Relaxed structures from a DFT study of these cases:
- the reaction C2H3O2* + H2O → AcOH + OH* at a full inhibitor layer of acetic acid (bound by AcOH + OH* → C2H3O2* + H2O; 5.4 per nm²) on amorphous Al2O3 with 7.2 OH per nm²
- H2O adsorbed on a full inhibitor layer of acetic acid (bound by AcOH + OH* → C2H3O2* + H2O; 5.4 per nm²) on amorphous Al2O3 with 7.2 OH per nm²

They can include metastable forms and reference structures, such as a clean host or a free molecule. Learned potentials proposed many of the starting structures, and made any amorphous part.

A slab (Al36C12H28O68), relaxed in r2SCAN+rVV10 with the first 52 atoms held:
144
Lattice="10.3634 0 0 -0.0736 10.699 0 0 0 30" pbc="T T F"
H 0.559 4.656 6
H 9.607 0.713 6.199
H 5.632 10.403 6.731
O 0.467 5.129 6.829
O 9.748 10.666 6.761
H 9.216 6.821 7.071
O 5.081 10.394 7.52
H 5.85 3.325 7.611
H 1.074 0.032 7.696
O 8.667 6.339 7.703
O 9.895 2.857 7.856
O 7.309 9.059 7.923
O 7.394 1.112 8.008
O 5.21 2.731 8.013
O 2.407 3.369 8.13
Al 9.449 4.684 8.081
Al 1.776 5.05 8.104
O 2.843 6.349 8.106
Al 8.641 10.293 8.097
O 1.708 0.529 8.281
Al 1.059 2.227 8.485
Al 5.694 1.061 8.626
O 7.882 4.029 8.639
O 9.609 8.793 8.656
Al 8.473 2.212 8.85
Al 5.698 9.097 8.78
Al 8.071 7.672 8.858
O 3.776 9.044 9.201
Al 3.864 3.176 9.336
O 0.419 4.942 9.326
O 9.387 0.712 9.424
Al 3.141 7.388 9.432
O 4.031 1.361 9.509
O 6.329 7.542 9.528
Al 2.936 10.63 9.5
O 5.972 10.427 9.972
Al 6.879 4.149 10.114
O 0.801 2.328 10.245
O 5.134 4.168 10.174
Al 10.305 8.272 10.16
O 1.593 7.613 10.329
O 9.011 7.104 10.36
O 7.605 2.534 10.503
O 2.728 4.054 10.619
Al 0.226 0.58 10.739
O 4.096 6.629 10.674
Al 0.954 4.024 10.781
O 1.936 10.629 10.955
O 7.274 5.504 11.122
Al 5.875 6.843 11.183
O 9.971 9.604 11.252
Al 4.009 4.947 11.604
Al 5.893 10.145 11.626
Al 8.896 5.901 11.656
O 10.034 4.522 11.903
Al 8.073 1.894 12.08
Al 1.997 7.331 12.115
O 6.39 8.492 12.13
O 9.737 1.287 12.227
O 6.907 0.64 12.525
O 2.435 5.677 12.55
O 5.282 5.949 12.634
O 4.457 10.619 12.58
O 0.334 7.509 12.747
Al 2.571 10.481 12.686
O 4.442 3.652 12.917
Al 10.076 9.157 12.931
O 2.89 8.606 13.05
O 7.721 3.251 13.149
O 2.347 1.5 13.302
O 8.581 5.951 13.386
O 0.889 10.272 13.547
Al 0.435 1.29 13.711
Al 6.086 3.559 13.744
Al 9.409 4.316 13.79
Al 5.657 0.476 13.921
Al 6.933 8.576 13.858
O 8.712 8.613 13.928
Al 3.564 2.523 14.06
O 0.124 2.937 14.242
Al 2.108 5.382 14.263
Al 5.107 6.137 14.351
Al 9.667 6.961 14.414
O 5.343 2.074 14.489
O 0.417 5.542 14.612
O 5.479 7.856 14.623
Al 3.658 8.326 14.671
O 6.773 10.139 14.752
O 2.694 3.831 14.947
O 3.419 6.472 14.851
O 6.136 4.852 14.982
O 4.108 10.252 15.083
O 9.512 0.922 15.217
O 0.481 8.08 15.386
O 8.628 4.033 15.499
H 2.036 3.464 15.589
O 3.286 1.436 15.847
O 8.4 6.735 15.807
Al 8.142 10.595 15.778
Al 9.683 2.65 15.879
C 3.751 0.319 16.073
O 2.512 8.544 16.097
Al 7.497 5.221 16.215
H 8.277 7.545 16.342
C 1.344 8.062 16.285
O 0.866 3.079 16.776
O 8.393 9.18 16.86
O 7.257 0.871 16.996
O 6.065 6.123 17.139
O 8.884 2.274 17.539
H 4.375 9.612 17.54
C 3.869 10.569 17.484
H 3.116 4.32 17.609
H 0.05 7.043 17.649
C 1.049 7.467 17.62
H 3.942 7.302 17.72
C 7.828 1.671 17.815
H 1.772 6.675 17.819
C 1.084 3.737 17.88
O 8.093 4.827 17.92
H 4.542 0.637 17.978
H 2.903 10.516 17.986
C 8.825 9.332 18.109
H 9.014 4.524 18.155
H 2.919 2.725 18.296
C 2.522 3.74 18.323
C 5.649 6.151 18.354
H 1.172 8.223 18.399
O 0.225 4.347 18.513
O 9.515 10.272 18.451
C 4.457 7.021 18.635
H 8.351 7.281 18.61
H 7.455 5.035 18.684
H 6.405 2.681 18.999
C 7.172 1.912 19.133
H 4.804 7.926 19.142
C 8.343 8.273 19.06
H 2.618 4.17 19.316
O 6.175 5.535 19.303
H 3.784 6.515 19.325
H 7.304 8.496 19.316
H 6.69 1.005 19.494
H 7.898 2.281 19.852
H 8.936 8.284 19.971

A slab (Al36C12H28O68), relaxed in r2SCAN+rVV10 with the first 52 atoms held:
144
Lattice="10.3634 0 0 -0.0736 10.699 0 0 0 30" pbc="T T F"
H 0.559 4.656 6
H 9.607 0.713 6.199
H 5.632 10.403 6.731
O 0.467 5.129 6.829
O 9.748 10.666 6.761
H 9.216 6.821 7.071
O 5.081 10.394 7.52
H 5.85 3.325 7.611
H 1.074 0.032 7.696
O 8.667 6.339 7.703
O 9.895 2.857 7.856
O 7.309 9.059 7.923
O 7.394 1.112 8.008
O 5.21 2.731 8.013
O 2.407 3.369 8.13
Al 9.449 4.684 8.081
Al 1.776 5.05 8.104
O 2.843 6.349 8.106
Al 8.641 10.293 8.097
O 1.708 0.529 8.281
Al 1.059 2.227 8.485
Al 5.694 1.061 8.626
O 7.882 4.029 8.639
O 9.609 8.793 8.656
Al 8.473 2.212 8.85
Al 5.698 9.097 8.78
Al 8.071 7.672 8.858
O 3.776 9.044 9.201
Al 3.864 3.176 9.336
O 0.419 4.942 9.326
O 9.387 0.712 9.424
Al 3.141 7.388 9.432
O 4.031 1.361 9.509
O 6.329 7.542 9.528
Al 2.936 10.63 9.5
O 5.972 10.427 9.972
Al 6.879 4.149 10.114
O 0.801 2.328 10.245
O 5.134 4.168 10.174
Al 10.305 8.272 10.16
O 1.593 7.613 10.329
O 9.011 7.104 10.36
O 7.605 2.534 10.503
O 2.728 4.054 10.619
Al 0.226 0.58 10.739
O 4.096 6.629 10.674
Al 0.954 4.024 10.781
O 1.936 10.629 10.955
O 7.274 5.504 11.122
Al 5.875 6.843 11.183
O 9.971 9.604 11.252
Al 4.009 4.947 11.604
Al 5.901 10.143 11.623
Al 8.893 5.902 11.662
O 10.037 4.528 11.905
Al 8.079 1.894 12.081
Al 2.001 7.33 12.113
O 6.404 8.49 12.123
O 9.742 1.28 12.23
O 6.91 0.643 12.519
O 2.437 5.678 12.555
O 5.284 5.946 12.63
O 4.46 10.62 12.561
Al 2.579 10.482 12.683
O 0.349 7.521 12.768
O 4.429 3.656 12.922
Al 10.077 9.164 12.931
O 2.902 8.608 13.03
O 7.727 3.252 13.149
O 2.348 1.498 13.31
O 8.591 5.963 13.397
O 0.896 10.264 13.561
Al 0.442 1.285 13.714
Al 6.084 3.548 13.722
Al 9.427 4.325 13.798
Al 5.651 0.472 13.911
Al 6.946 8.573 13.851
O 8.725 8.62 13.944
Al 3.558 2.526 14.077
O 0.119 2.931 14.237
Al 2.115 5.391 14.274
Al 5.115 6.135 14.347
Al 9.693 6.973 14.428
O 5.345 2.074 14.474
O 0.421 5.539 14.607
O 5.487 7.854 14.604
Al 3.668 8.321 14.646
O 6.772 10.133 14.732
O 3.43 6.477 14.848
O 2.693 3.84 14.973
O 6.149 4.84 14.954
O 4.131 10.268 15.053
O 9.494 0.908 15.22
O 8.654 4.039 15.519
O 0.456 8.05 15.493
H 2.034 3.503 15.631
O 8.406 6.75 15.82
Al 8.111 10.603 15.78
O 3.318 1.438 15.853
Al 9.694 2.62 15.875
O 2.524 8.616 16.037
C 3.801 0.323 16.064
Al 7.493 5.239 16.169
C 1.318 8.345 16.344
H 8.295 7.557 16.359
O 0.866 2.958 16.797
O 7.182 0.968 16.875
O 8.311 9.231 16.926
O 6.001 6.164 17.036
H 3.349 6.053 17.44
H 4.5 9.622 17.493
C 3.968 10.568 17.462
O 8.778 2.348 17.558
C 7.689 1.74 17.75
C 1.398 2.225 17.762
C 0.953 8.451 17.787
H 4.636 0.645 17.944
H 3.233 3.305 17.897
O 7.962 4.82 17.934
O 1.089 1.069 17.979
H 8.458 3.988 18.045
H 4.015 7.548 18.038
H 0.156 7.751 18.023
H 0.602 9.472 17.973
H 3.014 10.511 17.988
C 5.355 5.897 18.111
C 3.978 6.475 18.228
C 8.324 9.342 18.256
H 1.82 8.275 18.418
H 8.292 7.195 18.547
C 2.437 2.966 18.563
H 7.134 4.888 18.57
H 6.073 2.665 18.753
O 8.635 10.362 18.835
H 6.802 8.034 18.922
C 6.908 2 18.992
H 1.989 3.856 19.01
O 5.811 5.195 19.043
C 7.891 8.106 18.989
H 3.552 6.274 19.207
H 2.85 2.331 19.342
H 6.507 1.063 19.371
H 7.525 2.47 19.753
H 8.174 8.181 20.035

A slab (Al36C12H26O67), relaxed in r2SCAN+rVV10 with the first 52 atoms held:
141
Lattice="10.3634 0 0 -0.0736 10.699 0 0 0 30" pbc="T T F"
H 0.559 4.656 6
H 9.607 0.713 6.199
H 5.632 10.403 6.731
O 0.467 5.129 6.829
O 9.748 10.666 6.761
H 9.216 6.821 7.071
O 5.081 10.394 7.52
H 5.85 3.325 7.611
H 1.074 0.032 7.696
O 8.667 6.339 7.703
O 9.895 2.857 7.856
O 7.309 9.059 7.923
O 7.394 1.112 8.008
O 5.21 2.731 8.013
O 2.407 3.369 8.13
Al 9.449 4.684 8.081
Al 1.776 5.05 8.104
O 2.843 6.349 8.106
Al 8.641 10.293 8.097
O 1.708 0.529 8.281
Al 1.059 2.227 8.485
Al 5.694 1.061 8.626
O 7.882 4.029 8.639
O 9.609 8.793 8.656
Al 8.473 2.212 8.85
Al 5.698 9.097 8.78
Al 8.071 7.672 8.858
O 3.776 9.044 9.201
Al 3.864 3.176 9.336
O 0.419 4.942 9.326
O 9.387 0.712 9.424
Al 3.141 7.388 9.432
O 4.031 1.361 9.509
O 6.329 7.542 9.528
Al 2.936 10.63 9.5
O 5.972 10.427 9.972
Al 6.879 4.149 10.114
O 0.801 2.328 10.245
O 5.134 4.168 10.174
Al 10.305 8.272 10.16
O 1.593 7.613 10.329
O 9.011 7.104 10.36
O 7.605 2.534 10.503
O 2.728 4.054 10.619
Al 0.226 0.58 10.739
O 4.096 6.629 10.674
Al 0.954 4.024 10.781
O 1.936 10.629 10.955
O 7.274 5.504 11.122
Al 5.875 6.843 11.183
O 9.971 9.604 11.252
Al 4.009 4.947 11.604
Al 5.897 10.149 11.632
Al 8.889 5.905 11.663
O 10.039 4.533 11.905
Al 8.071 1.899 12.089
Al 2.005 7.334 12.12
O 6.388 8.488 12.138
O 9.737 1.29 12.228
O 6.913 0.638 12.534
O 2.438 5.677 12.55
O 5.288 5.94 12.616
O 4.467 10.616 12.599
Al 2.578 10.484 12.684
O 0.344 7.52 12.763
O 4.431 3.656 12.921
Al 10.081 9.168 12.931
O 2.901 8.611 13.051
O 7.706 3.259 13.152
O 2.356 1.499 13.288
O 8.586 5.948 13.403
O 0.897 10.273 13.548
Al 0.449 1.293 13.708
Al 6.066 3.558 13.729
Al 9.486 4.325 13.776
Al 5.665 0.475 13.943
Al 6.94 8.574 13.867
O 8.719 8.615 13.925
Al 3.554 2.52 14.086
O 0.165 2.941 14.231
Al 2.118 5.373 14.27
Al 5.072 6.151 14.308
Al 9.68 6.98 14.412
O 5.351 2.081 14.493
O 0.423 5.552 14.592
O 5.489 7.844 14.642
Al 3.655 8.345 14.688
O 3.412 6.492 14.83
O 6.79 10.131 14.761
O 2.712 3.844 14.95
O 6.111 4.892 14.97
O 4.128 10.243 15.127
O 9.526 0.941 15.206
O 8.703 4.024 15.483
O 0.434 8.061 15.463
H 2.111 3.535 15.685
O 3.272 1.443 15.808
O 8.341 6.756 15.797
Al 8.177 10.593 15.77
Al 9.759 2.643 15.902
Al 7.547 5.173 16.012
C 3.697 0.32 16.078
O 2.488 8.538 16.074
C 1.374 7.95 16.282
H 8.308 7.505 16.423
O 0.922 3.022 16.772
O 8.471 9.213 16.893
O 7.269 0.866 16.966
O 8.756 2.426 17.504
H 2.003 6.344 17.499
C 1.242 7.131 17.518
C 3.654 10.582 17.504
O 6.828 5.125 17.63
H 0.26 6.67 17.603
H 4.175 9.64 17.641
C 7.716 1.777 17.739
H 2.628 10.5 17.869
C 1.462 3.297 17.954
O 2.471 3.975 18.024
C 9.143 9.481 18.01
H 4.212 0.683 18.066
O 9.954 10.387 18.077
H 1.456 7.755 18.389
H 6.042 2.656 18.661
C 7.544 5.301 18.719
O 8.764 5.363 18.717
H 0.457 1.716 19.014
C 6.918 2.076 18.964
H 8.976 7.558 18.953
C 0.783 2.743 19.172
C 8.783 8.609 19.174
H 6.565 1.15 19.417
H 10.257 3.348 19.364
H 7.711 8.704 19.366
H 7.503 2.656 19.672
H 5.84 4.827 19.949
H 1.458 2.819 20.021
C 6.721 5.466 19.968
H 6.361 6.498 20
H 9.345 8.908 20.055
H 7.327 5.284 20.852

A slab (Al36C10H24O66), relaxed in r2SCAN+rVV10 with the first 52 atoms held:
136
Lattice="10.3634 0 0 -0.0736 10.699 0 0 0 30" pbc="T T F"
H 0.559 4.656 6
H 9.607 0.713 6.199
H 5.632 10.403 6.731
O 0.467 5.129 6.829
O 9.748 10.666 6.761
H 9.216 6.821 7.071
O 5.081 10.394 7.52
H 5.85 3.325 7.611
H 1.074 0.032 7.696
O 8.667 6.339 7.703
O 9.895 2.857 7.856
O 7.309 9.059 7.923
O 7.394 1.112 8.008
O 5.21 2.731 8.013
O 2.407 3.369 8.13
Al 9.449 4.684 8.081
Al 1.776 5.05 8.104
O 2.843 6.349 8.106
Al 8.641 10.293 8.097
O 1.708 0.529 8.281
Al 1.059 2.227 8.485
Al 5.694 1.061 8.626
O 7.882 4.029 8.639
O 9.609 8.793 8.656
Al 8.473 2.212 8.85
Al 5.698 9.097 8.78
Al 8.071 7.672 8.858
O 3.776 9.044 9.201
Al 3.864 3.176 9.336
O 0.419 4.942 9.326
O 9.387 0.712 9.424
Al 3.141 7.388 9.432
O 4.031 1.361 9.509
O 6.329 7.542 9.528
Al 2.936 10.63 9.5
O 5.972 10.427 9.972
Al 6.879 4.149 10.114
O 0.801 2.328 10.245
O 5.134 4.168 10.174
Al 10.305 8.272 10.16
O 1.593 7.613 10.329
O 9.011 7.104 10.36
O 7.605 2.534 10.503
O 2.728 4.054 10.619
Al 0.226 0.58 10.739
O 4.096 6.629 10.674
Al 0.954 4.024 10.781
O 1.936 10.629 10.955
O 7.274 5.504 11.122
Al 5.875 6.843 11.183
O 9.971 9.604 11.252
Al 4.009 4.947 11.604
Al 8.909 5.884 11.62
Al 5.858 10.139 11.639
O 9.974 4.457 11.847
Al 8.043 1.82 12.049
Al 2.023 7.328 12.131
O 6.414 8.496 12.138
O 9.726 1.296 12.23
O 6.895 0.602 12.541
O 2.424 5.678 12.608
O 5.3 5.93 12.606
O 4.453 10.629 12.62
O 0.335 7.501 12.732
Al 2.569 10.476 12.695
O 4.423 3.635 12.897
Al 10.102 9.159 12.915
O 2.914 8.613 13.028
O 7.667 3.198 13.12
O 2.322 1.515 13.267
O 8.655 5.829 13.378
Al 9.214 4.098 13.622
O 0.878 10.278 13.558
Al 0.458 1.331 13.714
Al 6.022 3.552 13.73
O 8.772 8.549 13.91
Al 6.986 8.631 13.876
Al 5.652 0.456 14.006
Al 3.522 2.533 14.088
O 0.163 3.037 14.181
Al 5.158 6.208 14.299
Al 9.655 6.913 14.339
Al 2.17 5.498 14.389
O 5.347 2.088 14.502
O 5.559 7.894 14.63
Al 3.635 8.353 14.733
O 6.899 10.181 14.785
O 2.7 3.884 14.944
O 6.166 4.904 14.925
O 3.543 6.506 14.866
O 0.675 6.102 14.985
O 9.569 1.038 15.192
O 4.225 10.283 15.164
O 8.705 4.049 15.429
O 3.218 1.439 15.738
H 2.144 3.563 15.71
O 8.359 6.77 15.746
Al 8.274 10.653 15.821
Al 9.804 2.725 15.912
O 2.397 8.665 15.915
Al 7.564 5.193 16.02
C 3.675 0.342 16.064
H 1.868 7.885 16.098
H 8.416 7.513 16.377
O 8.912 9.205 16.672
O 0.958 3.07 16.774
O 7.381 0.802 17.082
O 8.745 2.512 17.473
H 0.182 7.395 17.482
C 3.552 10.629 17.491
O 6.781 5.172 17.593
C 9.843 9.433 17.607
H 4.02 9.666 17.66
C 7.767 1.8 17.782
H 2.508 10.597 17.804
O 10.131 10.567 17.941
C 1.565 3.167 17.963
O 2.744 3.446 18.019
H 4.116 0.724 18.061
C 0.078 8.201 18.209
H 6.066 2.662 18.665
C 7.434 5.454 18.706
O 8.647 5.578 18.746
H 1.038 8.441 18.658
C 6.964 2.128 18.993
H 9.769 7.821 18.983
H 0.288 1.937 19.147
C 0.723 2.936 19.182
H 10.267 3.656 19.203
H 6.646 1.215 19.493
H 7.53 2.769 19.664
H 6.11 6.641 19.849
H 5.71 4.936 19.879
C 6.541 5.638 19.901
H 1.346 3.049 20.066
H 7.113 5.552 20.821

A slab (Al36C12H26O67), relaxed in r2SCAN+rVV10 with the first 52 atoms held:
141
Lattice="10.3634 0 0 -0.0736 10.699 0 0 0 30" pbc="T T F"
H 0.559 4.656 6
H 9.607 0.713 6.199
H 5.632 10.403 6.731
O 0.467 5.129 6.829
O 9.748 10.666 6.761
H 9.216 6.821 7.071
O 5.081 10.394 7.52
H 5.85 3.325 7.611
H 1.074 0.032 7.696
O 8.667 6.339 7.703
O 9.895 2.857 7.856
O 7.309 9.059 7.923
O 7.394 1.112 8.008
O 5.21 2.731 8.013
O 2.407 3.369 8.13
Al 9.449 4.684 8.081
Al 1.776 5.05 8.104
O 2.843 6.349 8.106
Al 8.641 10.293 8.097
O 1.708 0.529 8.281
Al 1.059 2.227 8.485
Al 5.694 1.061 8.626
O 7.882 4.029 8.639
O 9.609 8.793 8.656
Al 8.473 2.212 8.85
Al 5.698 9.097 8.78
Al 8.071 7.672 8.858
O 3.776 9.044 9.201
Al 3.864 3.176 9.336
O 0.419 4.942 9.326
O 9.387 0.712 9.424
Al 3.141 7.388 9.432
O 4.031 1.361 9.509
O 6.329 7.542 9.528
Al 2.936 10.63 9.5
O 5.972 10.427 9.972
Al 6.879 4.149 10.114
O 0.801 2.328 10.245
O 5.134 4.168 10.174
Al 10.305 8.272 10.16
O 1.593 7.613 10.329
O 9.011 7.104 10.36
O 7.605 2.534 10.503
O 2.728 4.054 10.619
Al 0.226 0.58 10.739
O 4.096 6.629 10.674
Al 0.954 4.024 10.781
O 1.936 10.629 10.955
O 7.274 5.504 11.122
Al 5.875 6.843 11.183
O 9.971 9.604 11.252
Al 4.009 4.947 11.604
Al 5.898 10.152 11.629
Al 8.892 5.9 11.663
O 10.044 4.53 11.908
Al 8.076 1.903 12.091
Al 2.01 7.338 12.123
O 6.389 8.493 12.137
O 9.741 1.29 12.229
O 6.923 0.634 12.532
O 2.448 5.681 12.563
O 5.278 5.949 12.616
O 4.468 10.628 12.586
Al 2.582 10.498 12.682
O 0.349 7.52 12.768
O 4.447 3.635 12.88
Al 10.08 9.167 12.935
O 2.903 8.626 13.048
O 7.714 3.261 13.161
O 2.354 1.516 13.297
O 8.596 5.939 13.404
O 0.898 10.277 13.549
Al 0.456 1.296 13.709
Al 6.064 3.564 13.721
Al 9.48 4.318 13.786
Al 5.669 0.487 13.932
Al 6.94 8.591 13.862
O 8.718 8.601 13.932
Al 3.565 2.533 14.089
O 0.139 2.928 14.243
Al 2.129 5.388 14.285
Al 5.058 6.174 14.304
Al 9.688 6.968 14.416
O 5.354 2.087 14.482
O 0.432 5.54 14.605
O 5.493 7.86 14.642
Al 3.657 8.382 14.687
O 3.402 6.54 14.848
O 6.785 10.144 14.771
O 6.103 4.913 14.945
O 2.853 3.918 14.968
O 4.136 10.269 15.099
O 9.495 0.908 15.222
O 0.468 8.062 15.444
O 8.702 4.023 15.516
O 3.29 1.458 15.82
O 8.397 6.705 15.823
Al 8.149 10.578 15.812
Al 9.707 2.599 15.896
H 2.712 3.873 15.97
Al 7.516 5.16 16.014
C 3.755 0.351 16.075
O 2.499 8.607 16.092
C 1.379 8.032 16.297
H 8.279 7.508 16.371
O 0.855 2.73 16.822
O 8.444 9.131 16.851
O 7.331 0.777 17.112
O 5.832 3.367 17.526
O 2.469 4.04 17.541
C 3.852 10.636 17.497
O 8.772 2.409 17.552
H 1.922 6.471 17.597
C 1.212 7.305 17.589
H 4.33 9.667 17.595
O 6.855 5.344 17.656
H 0.204 6.912 17.696
C 1.515 3.281 17.77
C 7.849 1.641 17.898
H 4.536 0.718 17.958
H 2.878 10.633 17.987
C 5.989 4.442 18.083
C 8.961 9.277 18.063
H 1.467 7.964 18.419
O 9.699 10.199 18.356
H 8.329 7.27 18.608
H 4.154 4.953 18.976
C 8.5 8.248 19.058
C 1.102 2.957 19.178
C 7.383 1.659 19.316
H 0.9 1.889 19.266
C 5.193 4.839 19.294
H 6.326 1.413 19.376
H 0.157 3.466 19.384
H 7.534 8.586 19.445
H 5.558 5.76 19.742
H 7.961 0.896 19.847
H 7.581 2.625 19.772
H 1.857 3.279 19.891
H 9.201 8.184 19.886
H 5.21 4.027 20.021

A slab (Al36C10H24O66), relaxed in r2SCAN+rVV10 with the first 52 atoms held:
136
Lattice="10.3634 0 0 -0.0736 10.699 0 0 0 30" pbc="T T F"
H 0.559 4.656 6
H 9.607 0.713 6.199
H 5.632 10.403 6.731
O 0.467 5.129 6.829
O 9.748 10.666 6.761
H 9.216 6.821 7.071
O 5.081 10.394 7.52
H 5.85 3.325 7.611
H 1.074 0.032 7.696
O 8.667 6.339 7.703
O 9.895 2.857 7.856
O 7.309 9.059 7.923
O 7.394 1.112 8.008
O 5.21 2.731 8.013
O 2.407 3.369 8.13
Al 9.449 4.684 8.081
Al 1.776 5.05 8.104
O 2.843 6.349 8.106
Al 8.641 10.293 8.097
O 1.708 0.529 8.281
Al 1.059 2.227 8.485
Al 5.694 1.061 8.626
O 7.882 4.029 8.639
O 9.609 8.793 8.656
Al 8.473 2.212 8.85
Al 5.698 9.097 8.78
Al 8.071 7.672 8.858
O 3.776 9.044 9.201
Al 3.864 3.176 9.336
O 0.419 4.942 9.326
O 9.387 0.712 9.424
Al 3.141 7.388 9.432
O 4.031 1.361 9.509
O 6.329 7.542 9.528
Al 2.936 10.63 9.5
O 5.972 10.427 9.972
Al 6.879 4.149 10.114
O 0.801 2.328 10.245
O 5.134 4.168 10.174
Al 10.305 8.272 10.16
O 1.593 7.613 10.329
O 9.011 7.104 10.36
O 7.605 2.534 10.503
O 2.728 4.054 10.619
Al 0.226 0.58 10.739
O 4.096 6.629 10.674
Al 0.954 4.024 10.781
O 1.936 10.629 10.955
O 7.274 5.504 11.122
Al 5.875 6.843 11.183
O 9.971 9.604 11.252
Al 4.009 4.947 11.604
Al 8.909 5.883 11.62
Al 5.861 10.138 11.636
O 9.973 4.456 11.842
Al 8.046 1.822 12.049
Al 2.028 7.329 12.138
O 6.419 8.497 12.135
O 9.73 1.297 12.229
O 6.907 0.594 12.541
O 2.43 5.678 12.626
O 5.293 5.939 12.606
O 4.458 10.631 12.614
O 0.34 7.501 12.74
Al 2.575 10.485 12.696
O 4.436 3.617 12.859
Al 10.105 9.158 12.917
O 2.914 8.622 13.034
O 7.666 3.199 13.121
O 2.331 1.524 13.291
O 8.664 5.826 13.38
Al 9.211 4.096 13.62
O 0.881 10.283 13.551
Al 0.467 1.336 13.712
Al 6.016 3.558 13.723
O 8.773 8.544 13.916
Al 6.988 8.644 13.87
Al 5.663 0.466 13.997
Al 3.538 2.546 14.097
O 0.161 3.041 14.17
Al 5.147 6.232 14.294
Al 2.186 5.508 14.41
Al 9.658 6.907 14.35
O 5.347 2.091 14.487
O 5.566 7.913 14.63
Al 3.638 8.388 14.743
O 6.905 10.191 14.795
O 6.151 4.923 14.909
O 3.539 6.552 14.882
O 2.863 3.955 14.982
O 0.687 6.112 15.006
O 4.231 10.305 15.148
O 9.575 1.024 15.184
O 8.699 4.037 15.441
O 3.249 1.458 15.782
O 8.375 6.727 15.76
Al 8.293 10.632 15.819
Al 9.786 2.703 15.893
O 2.418 8.712 15.946
H 2.828 3.888 15.996
Al 7.531 5.162 16.019
C 3.729 0.364 16.08
H 1.88 7.933 16.112
H 8.38 7.489 16.367
O 8.97 9.177 16.634
O 0.913 2.977 16.763
O 7.516 0.721 17.184
O 5.993 3.333 17.444
H 0.217 7.314 17.413
O 8.856 2.461 17.533
C 3.702 10.648 17.506
O 2.736 3.873 17.585
C 9.853 9.336 17.621
H 4.178 9.683 17.639
O 6.902 5.351 17.663
C 1.682 3.251 17.756
C 8.002 1.639 17.929
H 2.683 10.615 17.892
H 4.323 0.738 18.031
O 10.176 10.434 18.032
C 6.09 4.382 18.061
C -0.001 8.045 18.194
H 9.579 7.613 18.824
H 0.882 8.23 18.798
H 1.023 1.704 19.058
C 1.259 2.768 19.112
H 4.583 5.47 19.066
C 5.313 4.693 19.303
H 6.527 1.37 19.437
C 7.571 1.659 19.355
H 0.335 3.277 19.394
H 4.775 3.813 19.64
H 7.744 2.636 19.799
H 8.182 0.918 19.879
H 2.032 2.964 19.85
H 5.974 5.08 20.079
